Relaxed structures from a DFT study of the aqueous equilibrium [MnF5(H2O)]²⁻ + F⁻ ⇌ [MnF6]³⁻ + H2O

They can include metastable forms and fragments. Learned potentials proposed many of the starting structures.

A dissolved species (6 F and 1 Mn atoms, charge -3, quintet), relaxed in B3LYP-D4 in a continuum of water:
7
pbc="F F F"
Mn 0 0 0
F -1.815 -0.323 0.437
F 0.17 1.335 1.685
F 1.815 0.324 -0.436
F -0.525 1.451 -1.096
F 0.525 -1.451 1.096
F -0.17 -1.334 -1.685

A dissolved species with 12 outer waters (6 F, 24 H, 1 Mn and 12 O atoms, charge -3, quintet), relaxed in B3LYP-D4 in a continuum of water:
43
pbc="F F F"
Mn -0.671 0.629 -0.102
F -0.057 2.091 0.897
F -2.391 0.876 0.595
F -1.286 -0.832 -1.101
F 1.037 0.409 -0.839
F -1.179 1.981 -1.742
F -0.19 -0.734 1.532
O -3.188 1.031 -3.215
H -2.47 1.392 -2.64
H -2.784 0.247 -3.617
O 0.635 -0.042 3.983
H 0.262 -0.284 3.101
H 1.284 -0.756 4.165
O 1.774 -2.497 -3.379
H 0.939 -1.984 -3.512
H 1.821 -3.089 -4.144
O 2.011 1.967 2.613
H 1.631 1.288 3.218
H 1.278 2.111 1.972
O -3.956 -1.23 1.265
H -3.432 -0.443 0.996
H -3.267 -1.857 1.575
O -0.541 -1.037 -3.663
H -0.236 -0.121 -3.858
H -0.844 -0.985 -2.727
O 2.5 -2.159 4.127
H 2.466 -2.143 3.134
H 3.392 -1.855 4.352
O 3.296 0.473 0.619
H 2.978 1.006 1.384
H 2.526 0.494 0.006
O 2.178 -1.974 1.429
H 1.271 -1.584 1.426
H 2.734 -1.208 1.156
O 0.276 1.631 -3.903
H -0.244 1.836 -3.083
H -0.187 2.097 -4.614
O -1.506 4.515 -1.086
H -1.388 3.564 -1.335
H -1.924 4.92 -1.859
O -1.739 -2.787 2.032
H -1.678 -2.937 2.988
H -1.132 -2.02 1.856

A dissolved species with 12 outer waters (6 F, 24 H, 1 Mn and 12 O atoms, charge -3, quintet), relaxed in B3LYP-D4 in a continuum of water:
43
pbc="F F F"
Mn -0.233 0.291 0.443
F 0.157 1.939 1.334
F -2.048 0.717 0.483
F -0.642 -1.37 -0.406
F 1.574 -0.126 0.43
F -0.031 1.263 -1.434
F -0.439 -0.673 2.344
O -0.279 -1.68 -4.194
H 0.331 -0.94 -3.953
H -1.1 -1.502 -3.683
O 0.733 -3.12 -1.975
H 0.249 -2.568 -1.323
H 0.421 -2.76 -2.836
O 4.537 1.28 1.514
H 5.27 1.76 1.926
H 3.744 1.519 2.057
O -1.902 2.49 -2.831
H -2.707 2.049 -2.497
H -1.181 2.055 -2.31
O 1.484 0.28 -3.322
H 0.915 0.688 -2.616
H 2.101 -0.287 -2.811
O -1.266 2.558 3.551
H -0.767 2.312 2.74
H -0.588 2.612 4.24
O -2.542 -2.207 2.572
H -1.746 -1.615 2.502
H -2.821 -2.136 3.496
O -2.438 -1.455 -2.431
H -3.024 -0.686 -2.264
H -1.826 -1.445 -1.662
O 1.415 -0.459 4.132
H 2.037 -1.187 3.985
H 0.701 -0.584 3.444
O 2.912 -1.416 -1.543
H 2.504 -0.935 -0.79
H 2.258 -2.129 -1.728
O -3.794 0.831 -1.509
H -4.706 0.863 -1.185
H -3.218 0.803 -0.706
O 2.306 1.905 2.997
H 2.075 1.073 3.474
H 1.576 1.991 2.346
